Relaxed surfaces of AgMnS2 (I-42d)

Miller indices refer to the conventional cell with roughly a = 5.8 Å, c = 10.6 Å. A slab's termination, or an adsorbate's site, needn't be the most stable one. Unless it was free, the lattice is the bulk crystal's, which may come from another functional.

A (101) slab (6 Ag, 6 Mn and 12 S atoms, net moment 24 μB), relaxed in r2SCAN with the first 10 atoms held:
24
Lattice="5.6715 0 0 -2.8358 6.0715 0 0 0 28.6627" pbc="T T F"
S 1.418 5.353 11.433
Ag 2.836 3.423 12.215
S 1.242 1.574 12.842
Ag 0 5.796 13.469
S -1.418 3.865 14.251
Mn 0 2.098 14.722
S 4.429 0.249 15.349
Mn 2.836 4.472 15.976
S 1.418 2.705 16.448
Ag 2.836 0.774 17.23
S 0.885 4.174 7.579
Ag 2.628 5.647 8.192
Ag 2.542 2.92 8.883
S 1.615 0.622 9.268
Mn 0.058 4.768 9.608
S -1.163 2.933 10.342
Mn 0.021 1.023 10.946
S -1.606 4.995 17.869
Ag 0.082 3.248 18.539
S 4.356 1.226 19.231
Mn 2.831 5.443 19.751
Mn 2.404 1.648 20.339
S 1.543 3.738 20.503
S -1.344 5.934 21.312

A (101) slab (12 Ag, 12 Mn and 24 S atoms, net moment 48 μB), relaxed in r2SCAN with the first 22 atoms held:
48
Lattice="5.6715 0 0 0 12.143 0 0 0 29.4447" pbc="T T F"
S 1.418 5.353 11.433
S 4.254 11.425 11.433
Ag 2.836 3.423 12.215
Ag 0 9.494 12.215
S 1.242 1.574 12.842
S 4.078 7.645 12.842
Ag 0 5.796 13.469
Ag 2.836 11.868 13.469
S 4.254 3.865 14.251
S 1.418 9.937 14.251
Mn 0 2.098 14.722
Mn 2.836 8.17 14.722
S 4.429 0.249 15.349
S 1.593 6.321 15.349
Mn 2.836 4.472 15.976
Mn 0 10.543 15.976
S 1.418 2.705 16.448
S 4.254 8.776 16.448
Ag 2.836 0.774 17.23
Ag 0 6.845 17.23
S 4.078 4.996 17.857
S 1.242 11.068 17.857
S 3.742 10.104 7.673
S 1.17 4.611 7.941
Ag 5.52 11.524 8.303
Ag 5.315 8.726 8.972
Ag 2.5 2.985 9.055
S 1.649 0.611 9.23
S 4.302 6.461 9.209
Mn 2.877 10.801 9.639
Mn 0.056 4.839 9.708
S 4.576 3 10.361
S 1.669 8.95 10.354
Mn 0.047 1.02 10.921
Mn 2.899 7.068 10.933
Ag 0.151 3.256 18.552
Ag 2.93 9.341 18.55
S 4.281 1.318 19.219
S 1.589 7.237 19.204
Mn 2.804 5.361 19.719
Mn 5.668 11.63 19.776
Mn 5.228 7.398 20.279
Mn 2.403 1.823 20.452
S 4.646 9.621 20.477
S 1.391 3.881 20.619
Ag 2.731 10.88 21.051
S 4.315 5.627 21.312
S 1.111 0.33 21.66

A (102) slab (12 Ag, 12 Mn and 24 S atoms, net moment 48 μB), relaxed in r2SCAN:
48
Lattice="5.6715 0 0 0 15.6189 0 0 0 24.3884" pbc="T T F"
S 4.103 1.998 6.79
S 4.551 5.568 7.043
S 4.323 9.489 7.413
S 4.211 13.831 7.526
Mn 5.339 3.555 7.763
Ag 5.439 0.383 7.941
Mn 5.362 7.524 7.906
Ag 5.232 11.685 7.989
Ag 3.007 1.819 9.036
Ag 3.033 5.606 9.015
S 1.573 7.677 9.2
Mn 2.894 9.598 9.223
S 1.695 11.594 9.245
S 1.333 3.746 9.332
Mn 2.93 13.537 9.279
S 1.551 15.369 9.467
S 4.317 13.563 11.111
S 4.448 1.74 11.177
Ag 0.069 7.516 11.231
S 4.148 9.494 11.188
Ag 0.063 11.456 11.201
Mn 0.068 3.666 11.27
S 4.272 5.467 11.265
Mn 0.052 15.418 11.263
S 1.436 3.759 13.124
Mn 2.904 5.56 13.118
Mn 2.887 9.428 13.126
Ag 2.905 1.71 13.157
S 1.612 7.486 13.211
Ag 2.899 13.389 13.187
S 1.312 15.351 13.2
S 1.481 11.282 13.278
S 4.387 9.476 14.921
S 4.169 5.481 15.056
Mn 0.094 11.308 15.109
S 4.531 13.252 15.144
S 4.409 1.549 15.188
Mn 0.058 15.247 15.166
Ag 0.197 3.62 15.373
Ag 0.172 7.407 15.352
Ag 2.603 8.844 16.448
Ag 2.396 13.16 16.4
Mn 2.527 1.702 16.482
Mn 2.503 5.671 16.625
S 1.375 11.015 16.862
S 1.488 15.356 16.976
S 1.715 3.659 17.345
S 1.267 7.228 17.598

A (112) slab (8 Ag, 8 Mn and 16 S atoms, net moment 32 μB), relaxed in r2SCAN with the first 16 atoms held:
32
Lattice="6.7011 0 0 0 8.0208 0 0 0 24.9413" pbc="T T F"
S 6.651 3.886 10.413
S 3.3 6.14 10.413
S 6.502 0.124 10.612
S 3.151 1.881 10.612
Mn 4.301 0 11.316
Mn 0.95 2.005 11.316
Ag 4.301 4.01 11.316
Ag 0.95 6.016 11.316
S 0.9 2.129 13.626
S 4.25 7.897 13.626
S 4.102 4.134 13.825
S 0.751 5.891 13.825
Ag 1.901 0 14.528
Ag 5.251 2.005 14.528
Mn 1.901 4.01 14.528
Mn 5.251 6.016 14.528
S 5.748 2.205 7.384
S 2.397 7.821 7.384
S 2.147 4.176 7.566
S 5.498 5.85 7.566
Ag 0.006 0.007 8.056
Ag 3.356 1.998 8.056
Mn 6.673 4.005 8.155
Mn 3.322 6.021 8.155
Mn 6.331 0.106 16.598
Mn 2.98 1.899 16.598
Ag 6.256 3.877 16.845
Ag 2.906 6.149 16.845
S 1.974 3.921 16.898
S 5.324 6.105 16.898
S 1.761 0.145 17.364
S 5.112 1.86 17.364

A (213) slab (10 Ag, 10 Mn and 20 S atoms, net moment 40 μB), relaxed in r2SCAN with the first 15 atoms held:
40
Lattice="6.7011 0 0 2.4001 12.4528 0 0 0 24.8777" pbc="T T F"
S 5.7 2.29 10.629
Ag 0 0 10.952
S 2.201 4.176 11.339
Ag 3.351 1.937 11.469
S 5.552 5.874 11.792
Mn 6.701 3.875 11.987
S 2.35 7.862 12.117
Mn 3.351 5.812 12.504
S 5.7 10.039 12.699
Ag 6.701 7.749 13.022
S 8.902 11.925 13.408
Ag 3.351 9.686 13.539
S 3.151 1.17 13.862
Mn 6.701 11.624 14.056
S 6.651 3.159 14.187
S 4.726 1.381 7.359
S 1.146 3.043 7.651
S 4.856 4.787 8.206
Mn 2.716 1.565 8.376
Mn 5.784 2.898 8.468
S 1.496 7.106 8.651
Ag 2.46 4.842 8.884
S 4.543 8.843 9.337
Ag 5.89 6.734 9.428
S 7.982 10.507 9.8
Mn 2.406 8.578 9.948
S 2.339 0.061 10.064
Mn 5.781 10.45 10.403
Ag 4.229 3.199 14.507
Mn 0.963 1.127 14.643
S 3.44 5.456 14.832
Ag 1.028 5.175 14.882
Mn 4.486 7.467 15.187
S 6.683 7.178 15.705
Mn 7.78 9.17 15.841
S 3.336 9.158 16.195
S 6.525 11.04 16.361
Ag 4.071 11.443 16.619
Ag 5.821 0.181 16.734
S 1.163 1.353 16.902

A (110) slab (6 Ag, 6 Mn and 12 S atoms, net moment 24 μB), relaxed in r2SCAN:
24
Lattice="6.7011 0 0 -1.9009 6.4258 0 0 0 24.6741" pbc="T T F"
S 2.724 5.573 6.966
S -0.026 2.38 7.364
Mn 6.383 0.173 7.783
Ag 2.128 3.411 7.914
Ag 1.668 6.286 9.098
S -0.796 5.548 9.211
Mn -0.927 3.228 9.311
S 3.626 2.379 9.554
S 0.226 2.513 11.211
Ag -1.867 6.42 11.342
Mn 2.441 3.169 11.394
S 2.487 5.485 11.405
S 3.438 2.272 13.269
Ag -0.916 3.207 13.332
Mn 1.49 6.382 13.28
S -0.724 5.726 13.463
S 2.676 5.592 15.12
Mn 0.024 0.015 15.363
S 0.155 2.335 15.464
Ag 2.618 3.073 15.576
Ag 3.078 0.198 16.76
Mn 5.433 3.386 16.891
S -0.976 5.593 17.31
S 3.675 2.36 17.708

A (111) slab (12 Ag, 12 Mn and 24 S atoms, net moment 48 μB), relaxed in r2SCAN with the first 19 atoms held:
48
Lattice="8.0208 0 0 -4.0104 11.4616 0 0 0 25.3173" pbc="T T F"
Ag 2.005 1.813 10.604
Mn 6.016 1.813 10.604
S -2.129 8.845 10.957
S 2.129 8.758 11.189
Ag 0 10.058 11.543
Mn 4.01 10.058 11.543
S 0.124 5.628 11.896
S 3.886 5.541 12.129
Ag -2.005 6.842 12.482
Mn 2.005 6.842 12.482
S 5.891 2.412 12.835
S 2.129 2.325 13.068
Ag 0 3.626 13.421
Mn 4.01 3.626 13.421
S 4.134 10.658 13.775
S -0.124 10.571 14.007
Mn 2.005 0.41 14.36
Ag 6.016 0.41 14.36
S 1.881 7.441 14.714
S 1.796 10.185 7.013
S -1.951 9.8 7.435
Ag 3.876 10.646 8.149
Mn 0.009 10.683 8.179
S 4.113 7.009 8.355
S -0.162 6.896 8.575
Ag 1.971 8.291 8.642
Mn -2.087 8.039 8.83
S 1.797 3.89 9.217
S 6.185 3.751 9.372
Ag 3.995 4.905 9.672
Mn 0.007 4.977 9.729
S 4.114 0.616 9.978
S -0.113 0.509 10.228
S -1.996 7.522 14.872
Mn -0.017 8.643 15.32
Ag 3.897 8.816 15.519
Ag 1.924 5.19 15.594
Mn 6.033 5.378 15.633
S 4.103 4.131 15.731
S -0.159 4.07 16.077
Ag 4.132 1.798 16.415
Mn -0.112 1.824 16.513
S 1.918 0.785 16.712
S 6.094 0.596 17.137
Ag -2.128 9.914 17.484
S 0.053 8.808 17.627
Mn 2.061 9.829 17.657
S 3.894 8.682 18.042
